Relaxed crystal structures

GeMo4Se8 (F-43m), relaxed in r2SCAN+rVV10:
{"group": "F-43m", "cell": {"a": 10.199}, "sites": [["Ge", "4a", 0, 0, 0], ["Mo", "16e", 0.4017, 0.4017, 0.4017], ["Se", "16e", 0.6364, 0.6364, 0.6364], ["Se", "16e", 0.1367, 0.1367, 0.1367]]}

Mo4SiSe8 (F-43m), relaxed in r2SCAN+rVV10:
{"group": "F-43m", "cell": {"a": 10.152}, "sites": [["Si", "4a", 0, 0, 0], ["Mo", "16e", 0.4019, 0.4019, 0.4019], ["Se", "16e", 0.637, 0.637, 0.637], ["Se", "16e", 0.1331, 0.1331, 0.1331]]}

ThMo6Se8 (R-3), relaxed in r2SCAN+rVV10:
{"group": "R-3", "cell": {"a": 9.443, "c": 11.938}, "sites": [["Th", "3a", 0, 0, 0], ["Mo", "18f", 0.8302, 0.8465, 0.4076], ["Se", "18f", 0.9566, 0.6596, 0.4158], ["Se", "6c", 0, 0, 0.2397]]}

Mo3Se4 (R-3), relaxed in r2SCAN+rVV10:
{"group": "R-3", "cell": {"a": 9.599, "c": 11.254}, "sites": [["Mo", "18f", 0.017, 0.167, 0.3968], ["Se", "6c", 0, 0, 0.2163], ["Se", "18f", 0.0067, 0.3743, 0.2487]]}

MoTeSe (Pm), relaxed in r2SCAN+rVV10:
{"group": "Pm", "cell": {"a": 5.911, "b": 3.419, "c": 7.206, "beta": 103.54}, "sites": [["Mo", "1a", 0, 0, 0.5], ["Mo", "1b", 0.5007, 0.5, 0.4992], ["Te", "1a", 0.4093, 0, 0.7658], ["Se", "1b", 0.8984, 0.5, 0.7275], ["Se", "1a", 0.2674, 0, 0.2723], ["Te", "1b", 0.7592, 0.5, 0.2333]]}

Mo3Te2Se4 (Cm), relaxed in r2SCAN+rVV10:
{"group": "Cm", "cell": {"a": 17.588, "b": 3.387, "c": 10.272, "beta": 138.24}, "sites": [["Mo", "2a", 0.9972, 0, 0.5], ["Mo", "2a", 0.6752, 0, 0.5039], ["Mo", "2a", 0.3368, 0, 0.5024], ["Te", "2a", 0.2282, 0, 0.7672], ["Te", "2a", 0.9995, 0, 0.2381], ["Se", "2a", 0.8894, 0, 0.7439], ["Se", "2a", 0.6786, 0, 0.2617], ["Se", "2a", 0.5501, 0, 0.742], ["Se", "2a", 0.3391, 0, 0.26]]}

MoTeSe (Pnma), relaxed in r2SCAN+rVV10:
{"group": "Pnma", "cell": {"a": 14.179, "b": 3.418, "c": 5.912}, "sites": [["Mo", "4c", 0.2493, 0.25, 0.7823], ["Te", "4c", 0.1185, 0.25, 0.1177], ["Se", "4c", 0.3625, 0.25, 0.1136]]}

MoTeSe (Pnnm), relaxed in r2SCAN+rVV10:
{"group": "Pnnm", "cell": {"a": 13.807, "b": 5.901, "c": 3.419}, "sites": [["Mo", "4g", 0.2496, 0.8567, 0], ["Te", "4g", 0.1145, 0.1917, 0], ["Se", "4g", 0.3653, 0.1888, 0]]}

CrMoSe4 (Pm), relaxed in r2SCAN+rVV10:
{"group": "Pm", "cell": {"a": 5.724, "b": 3.311, "c": 6.717, "beta": 106.54}, "sites": [["Cr", "1a", 0, 0, 0.5], ["Mo", "1b", 0.5059, 0.5, 0.5002], ["Se", "1a", 0.4154, 0, 0.7515], ["Se", "1a", 0.2476, 0, 0.2495], ["Se", "1b", 0.928, 0.5, 0.7477], ["Se", "1b", 0.7624, 0.5, 0.2523]]}
